Relaxed surfaces of PtSi2 (Fm-3m)

Miller indices refer to the conventional cell with roughly a = 5.8 Å. A slab's termination, or an adsorbate's site, needn't be the most stable one. Unless it was free, the lattice is the bulk crystal's, which may come from another functional.

A (111) slab (5 Pt and 10 Si atoms), relaxed in r2SCAN:
15
Lattice="4.0768 0 0 -2.0384 3.5306 0 0 0 29.1991" pbc="T T F"
Si 2.038 1.177 7.226
Pt 0 0 7.981
Si 0 2.354 8.729
Si 0 0 10.413
Pt 0 2.354 11.239
Si 2.038 1.177 12.104
Si 0 2.354 13.742
Pt 2.038 1.177 14.6
Si 0 0 15.457
Si 2.038 1.177 17.095
Pt 0 0 17.96
Si 0 2.354 18.786
Si 0 0 20.47
Pt 0 2.354 21.218
Si 2.038 1.177 21.973

A (110) slab (16 Pt and 32 Si atoms), relaxed in r2SCAN:
48
Lattice="4.0768 0 0 0 11.5309 0 0 0 30.5272" pbc="T T F"
Si 2.038 1.331 7.32
Si 2.038 10.2 7.32
Pt 0 0 7.419
Si 0 4.536 9.051
Si 0 6.995 9.051
Si 0 1.603 9.186
Pt 2.038 3.046 9.172
Pt 2.038 8.485 9.172
Si 0 9.928 9.186
Pt 0 0 11.136
Si 2.038 1.488 11.113
Si 2.038 10.043 11.113
Si 2.038 4.365 11.196
Si 2.038 7.166 11.196
Pt 0 5.765 11.335
Si 0 1.414 13.19
Pt 2.038 2.856 13.226
Pt 2.038 8.674 13.226
Si 0 10.117 13.19
Si 0 4.292 13.262
Si 0 7.239 13.262
Pt 0 0 15.246
Si 2.038 1.442 15.271
Si 2.038 4.323 15.256
Pt 0 5.765 15.281
Si 2.038 7.208 15.256
Si 2.038 10.089 15.271
Si 0 1.474 17.265
Pt 2.038 2.909 17.301
Si 0 4.351 17.337
Si 0 7.18 17.337
Pt 2.038 8.622 17.301
Si 0 10.057 17.265
Pt 0 0 19.192
Si 2.038 1.401 19.331
Si 2.038 10.13 19.331
Si 2.038 4.277 19.414
Pt 0 5.765 19.391
Si 2.038 7.254 19.414
Si 0 4.162 21.341
Si 0 7.369 21.341
Pt 2.038 2.72 21.356
Pt 2.038 8.811 21.356
Si 0 1.229 21.476
Si 0 10.302 21.476
Pt 0 5.765 23.108
Si 2.038 4.434 23.207
Si 2.038 7.097 23.207

A (331) slab (10 Pt and 20 Si atoms), relaxed in r2SCAN:
30
Lattice="4.0768 0 0 2.0384 8.8852 0 0 0 26.7855" pbc="T T F"
Si 2.036 1.238 7.299
Pt 2.036 8.733 7.677
Si 4.073 7.308 7.773
Si 4.072 4.839 8.309
Pt 2.033 3.37 8.69
Si 4.071 1.909 8.993
Si 2.035 7.871 9.847
Pt 4.072 6.521 10.257
Si 2.033 5.115 10.394
Si 2.035 2.393 10.963
Pt 4.073 0.981 11.351
Si 4.072 8.471 11.746
Si 4.076 5.574 12.48
Pt 2.036 4.153 12.735
Si 4.075 2.767 13.087
Si 4.079 0.039 13.698
Pt 4.079 7.538 14.051
Si 2.039 6.117 14.306
Si 2.043 3.22 15.039
Pt 4.081 1.825 15.435
Si 2.041 0.412 15.823
Si 4.082 6.576 16.391
Pt 2.043 5.17 16.528
Si 4.08 3.82 16.938
Si 4.082 0.897 17.792
Pt 4.082 8.321 18.095
Si 2.043 6.852 18.477
Si 2.043 4.383 19.012
Pt 4.08 2.958 19.109
Si 2.041 1.568 19.486

A (210) slab (20 Pt and 40 Si atoms), relaxed in r2SCAN:
60
Lattice="5.7655 0 0 0 12.892 0 0 0 27.112" pbc="T T F"
Si 1.673 1.578 7.281
Si 4.093 1.578 7.281
Si 1.202 3.853 7.89
Si 4.563 3.853 7.89
Pt 0 12.749 7.95
Pt 2.883 5.486 8.311
Si 1.595 10.843 8.41
Si 4.171 10.843 8.41
Pt 0 8.924 9.08
Pt 2.883 2.318 9.425
Si 1.409 6.931 9.509
Si 4.357 6.931 9.509
Si 1.403 0.468 9.808
Si 4.363 0.468 9.808
Pt 0 5.012 10.431
Pt 2.883 11.534 10.527
Si 1.434 9.571 10.871
Si 4.331 9.571 10.871
Si 1.431 3.134 11.118
Si 4.334 3.134 11.118
Pt 2.883 7.692 11.526
Pt 0 1.185 11.736
Si 1.45 5.766 12.182
Si 4.316 5.766 12.182
Si 1.456 12.199 12.373
Si 4.309 12.199 12.373
Pt 0 10.212 12.813
Pt 2.883 3.922 13.034
Si 1.463 8.329 13.475
Si 4.302 8.329 13.475
Si 1.42 1.985 13.637
Si 4.346 1.985 13.637
Pt 0 6.392 14.077
Pt 2.883 0.101 14.299
Si 1.426 11.006 14.739
Si 4.339 11.006 14.739
Si 1.433 4.547 14.93
Si 4.333 4.547 14.93
Pt 2.883 9.129 15.376
Pt 0 2.622 15.586
Si 1.451 7.18 15.994
Si 4.314 7.18 15.994
Si 1.449 0.742 16.241
Si 4.317 0.742 16.241
Pt 0 11.671 16.585
Pt 2.883 5.302 16.681
Si 1.48 9.845 17.304
Si 4.286 9.845 17.304
Si 1.474 3.383 17.603
Si 4.291 3.383 17.603
Pt 0 7.995 17.687
Pt 2.883 1.389 18.032
Si 1.288 12.362 18.702
Si 4.477 12.362 18.702
Pt 0 4.827 18.801
Si 1.681 6.461 19.222
Si 4.085 6.461 19.222
Pt 2.883 10.457 19.162
Si 1.21 8.735 19.831
Si 4.556 8.735 19.831
